Relaxed surfaces of Mo2PtN (P63/mmc)

Miller indices refer to the conventional cell with roughly a = 2.8 Å, c = 14.8 Å. A slab's termination, or an adsorbate's site, needn't be the most stable one. Unless it was free, the lattice is the bulk crystal's, which may come from another functional.

A (10-10) slab (20 Mo, 10 N and 10 Pt atoms), relaxed in r2SCAN:
40
Lattice="2.8005 0 0 0 14.972 0 0 0 27.5148" pbc="T T F"
N 1.4 3.743 7.439
Mo 0 2.394 8.203
Mo 0 5.092 8.203
Pt 1.4 0.093 8.982
Pt 1.4 7.393 8.982
N 0 3.743 9.774
Mo 0 9.682 9.819
Mo 0 12.776 9.819
N 1.4 11.229 10.138
Mo 1.4 2.309 10.559
Mo 1.4 5.177 10.559
Pt 0 0.003 11.367
Pt 0 7.483 11.367
Mo 1.4 9.825 12.065
Mo 1.4 12.633 12.065
N 1.4 3.743 12.202
N 0 11.229 12.869
Mo 0 2.324 13.007
Mo 0 5.162 13.007
Pt 1.4 0 13.757
Pt 1.4 7.486 13.757
Mo 0 9.81 14.508
Mo 0 12.648 14.508
N 0 3.743 14.645
N 1.4 11.229 15.313
Mo 1.4 2.339 15.449
Mo 1.4 5.147 15.449
Pt 0 7.489 16.148
Pt 0 14.969 16.148
Mo 1.4 9.795 16.955
Mo 1.4 12.663 16.955
N 1.4 3.743 17.377
Mo 0 2.196 17.696
Mo 0 5.29 17.696
N 0 11.229 17.74
Pt 1.4 7.579 18.533
Pt 1.4 14.879 18.533
Mo 0 9.88 19.312
Mo 0 12.578 19.312
N 1.4 11.229 20.076

A (0001) slab (4 Mo, 2 N and 2 Pt atoms), relaxed in r2SCAN with the first 3 atoms held:
8
Lattice="2.8005 0 0 -1.4002 2.4253 0 0 0 27.2328" pbc="T T F"
N 0 1.617 11.033
Mo 1.4 0.808 12.457
Pt 0 0 14.776
Pt 0 0 7.392
Mo 1.4 0.808 9.611
Mo 0 1.617 17.087
N 1.4 0.808 18.536
Mo 0 1.617 19.902

A (10-11) slab (40 Mo, 20 N and 20 Pt atoms), relaxed in r2SCAN:
80
Lattice="2.8005 0 0 0 30.3343 0 0 0 26.5504" pbc="T T F"
Pt 0 7.352 7.445
N 1.4 3.552 7.62
N 0 18.733 7.632
Mo 0 2.125 8.17
Mo 1.4 17.277 8.158
Mo 0 4.812 8.547
Mo 1.4 9.377 8.601
Pt 0 14.853 8.57
Mo 1.4 19.943 8.621
Mo 0 24.591 8.6
Pt 1.4 30.037 8.578
Mo 1.4 12.449 9.047
Mo 0 27.644 9.046
N 0 10.86 9.131
N 1.4 26.051 9.073
Pt 0 22.164 9.501
Pt 1.4 6.953 9.789
N 0 3.157 9.943
N 1.4 18.335 9.928
Mo 1.4 1.622 10.488
Mo 0 16.784 10.464
Mo 0 9.183 10.813
Mo 1.4 24.337 10.773
Mo 1.4 4.435 10.936
Pt 1.4 14.382 10.907
Pt 0 29.556 10.918
Mo 0 19.613 10.959
Mo 1.4 27.112 11.248
Mo 0 11.953 11.254
N 1.4 10.439 11.827
N 0 25.593 11.799
Pt 1.4 21.785 12.021
Pt 0 6.588 12.15
N 1.4 2.783 12.341
N 0 17.947 12.316
Mo 0 1.257 12.908
Mo 1.4 16.418 12.891
Mo 1.4 8.764 13.235
Mo 0 23.932 13.222
Mo 0 4.075 13.328
Pt 0 14.004 13.275
Mo 1.4 19.243 13.315
Pt 1.4 29.171 13.275
Mo 0 26.751 13.642
Mo 1.4 11.59 13.66
N 0 10.061 14.234
N 1.4 25.225 14.21
Pt 0 21.419 14.401
Pt 1.4 6.222 14.53
N 1.4 17.569 14.724
N 0 2.414 14.751
Mo 1.4 0.896 15.302
Mo 0 16.055 15.296
Mo 0 8.394 15.592
Pt 1.4 13.626 15.643
Mo 1.4 23.573 15.614
Pt 0 28.786 15.633
Mo 0 18.824 15.737
Mo 1.4 3.67 15.778
Mo 0 11.223 16.086
Mo 1.4 26.386 16.062
N 1.4 9.673 16.623
N 0 24.85 16.607
Pt 1.4 21.054 16.761
Pt 0 5.843 17.05
N 0 17.147 17.42
Mo 0 0.364 17.504
N 1.4 1.956 17.477
Mo 1.4 15.559 17.504
Mo 1.4 8.064 17.93
Mo 1.4 18.63 17.949
Mo 0 3.417 17.951
Pt 0 13.155 17.981
Mo 0 23.196 18.004
Pt 1.4 28.305 17.972
Mo 1.4 10.731 18.392
Mo 0 25.882 18.38
N 0 9.275 18.918
N 1.4 24.456 18.93
Pt 0 20.655 19.106

A (20-21) slab (36 Mo, 18 N and 18 Pt atoms), relaxed in r2SCAN with the first 29 atoms held:
72
Lattice="2.8005 0 0 1.4002 30.042 0 0 0 26.8683" pbc="T T F"
Mo 2.8 24.435 11.405
Pt 2.8 7.07 11.621
Mo 1.4 16.908 11.607
Mo 2.8 27.274 11.635
Mo 1.4 19.747 11.837
N 1.4 3.274 12.125
Pt 2.8 14.532 12.225
N 1.4 25.789 12.326
Mo 1.4 9.316 12.614
Mo 2.8 1.79 12.816
Mo 1.4 12.155 12.844
Pt 2.8 21.993 12.83
Mo 2.8 4.628 13.045
N 1.4 18.197 13.333
Pt 2.8 29.455 13.434
N 2.8 10.67 13.535
Mo 1.4 24.239 13.823
Pt 1.4 6.874 14.038
Mo 2.8 16.713 14.024
Mo 1.4 27.078 14.053
Mo 2.8 19.551 14.254
N 2.8 3.078 14.542
Pt 1.4 14.336 14.643
N 2.8 25.593 14.744
Mo 2.8 9.121 15.031
Mo 1.4 1.594 15.233
Pt 1.4 21.797 15.247
Mo 2.8 11.959 15.261
Mo 1.4 4.432 15.463
N 1.4 3.652 7.392
Mo 2.8 2.243 8.045
Mo 2.8 4.939 8.261
N 1.4 18.607 8.612
Pt 2.8 29.912 8.674
Pt 1.4 7.188 9.241
Mo 2.8 17.213 9.247
Mo 1.4 24.508 9.201
Mo 1.4 27.575 9.38
Mo 2.8 19.904 9.494
N 2.8 25.997 9.587
N 2.8 3.468 9.714
Pt 1.4 14.83 9.867
Mo 2.8 9.391 10.325
Pt 1.4 22.165 10.27
Mo 1.4 1.974 10.385
Mo 1.4 4.84 10.615
Mo 2.8 12.467 10.57
N 1.4 10.907 10.77
N 2.8 18.399 10.939
Pt 1.4 29.65 11.048
Pt 1.4 29.263 15.821
N 1.4 10.472 15.924
N 2.8 17.96 16.098
Mo 1.4 16.399 16.299
Mo 2.8 24.031 16.253
Pt 2.8 6.722 16.405
Mo 2.8 26.897 16.485
Mo 1.4 19.475 16.55
Pt 2.8 14.031 17.004
N 1.4 25.403 17.153
N 1.4 2.874 17.271
Mo 2.8 1.308 17.489
Mo 1.4 8.941 17.464
Mo 1.4 11.645 17.617
Pt 2.8 21.685 17.626
Mo 2.8 4.381 17.711
Pt 2.8 29.002 18.192
N 2.8 10.27 18.272
Mo 1.4 23.927 18.603
Pt 1.4 6.464 18.757
Mo 1.4 26.626 18.822
N 2.8 25.216 19.472

A (21-30) slab (48 Mo, 24 N and 24 Pt atoms), relaxed in r2SCAN:
96
Lattice="7.4094 0 0 0 14.972 0 0 0 25.8856" pbc="T T F"
N 1.798 3.743 7.362
Mo 3.099 2.261 7.851
Mo 3.099 5.225 7.851
Pt 4.71 0.045 8.104
Pt 4.71 7.441 8.104
N 6.424 3.743 8.299
Mo 6.357 9.726 8.387
Mo 6.357 12.732 8.387
N 0.308 11.229 8.451
Mo 0.551 2.386 8.586
Mo 0.551 5.1 8.586
Pt 2.12 0.028 8.858
Pt 2.12 7.458 8.858
N 3.778 3.743 9.095
N 5.152 11.229 9.112
Mo 3.69 9.671 9.303
Mo 3.69 12.787 9.303
Mo 5.402 2.335 9.395
Mo 5.402 5.151 9.395
Pt 6.919 0.012 9.619
Pt 6.919 7.474 9.619
Mo 1.026 9.843 9.912
Mo 1.026 12.615 9.912
N 1.099 3.743 10.045
N 2.631 11.229 10.19
Mo 2.702 2.325 10.336
Mo 2.702 5.161 10.336
Pt 4.241 0.024 10.756
Pt 4.241 7.462 10.756
Mo 5.821 9.813 10.892
Mo 5.821 12.645 10.892
N 5.839 3.743 10.994
Mo 0.034 2.315 11.25
Mo 0.034 5.171 11.25
N 7.404 11.229 11.218
Pt 1.588 0.01 11.596
Pt 1.588 7.476 11.596
Mo 3.18 9.814 11.831
Mo 3.18 12.644 11.831
N 3.185 3.743 11.91
N 4.761 11.229 12.119
Mo 4.793 2.333 12.19
Mo 4.793 5.153 12.19
Pt 6.376 0.002 12.447
Pt 6.376 7.484 12.447
Mo 0.551 9.798 12.715
Mo 0.551 12.66 12.715
N 0.535 3.743 12.812
N 2.111 11.229 13.073
Mo 2.095 2.312 13.171
Mo 2.095 5.174 13.171
Pt 3.68 7.488 13.438
Pt 3.68 14.97 13.438
Mo 5.262 9.819 13.695
Mo 5.262 12.639 13.695
N 5.295 3.743 13.767
N 6.87 11.229 13.976
Mo 6.876 2.328 14.055
Mo 6.876 5.158 14.055
Pt 1.058 7.496 14.289
Pt 1.058 14.962 14.289
Mo 2.612 9.801 14.636
Mo 2.612 12.657 14.636
N 2.652 3.743 14.667
N 4.216 11.229 14.891
Mo 4.234 2.327 14.993
Mo 4.234 5.159 14.993
Pt 5.814 7.51 15.13
Pt 5.814 14.948 15.13
Mo 7.354 9.811 15.549
Mo 7.354 12.647 15.549
N 0.015 3.743 15.696
N 1.547 11.229 15.841
Mo 1.62 2.357 15.974
Mo 1.62 5.129 15.974
Pt 3.136 7.498 16.266
Pt 3.136 14.96 16.266
Mo 4.653 9.821 16.491
Mo 4.653 12.637 16.491
Mo 6.366 2.185 16.583
Mo 6.366 5.301 16.583
N 4.904 3.743 16.774
N 6.277 11.229 16.791
Pt 0.526 7.514 17.027
Pt 0.526 14.944 17.027
Mo 2.095 9.872 17.3
Mo 2.095 12.586 17.3
N 2.339 3.743 17.434
Mo 3.699 2.24 17.499
Mo 3.699 5.246 17.499
N 3.632 11.229 17.587
Pt 5.346 7.531 17.781
Pt 5.346 14.927 17.781
Mo 6.957 9.747 18.034
Mo 6.957 12.711 18.034
N 0.848 11.229 18.524
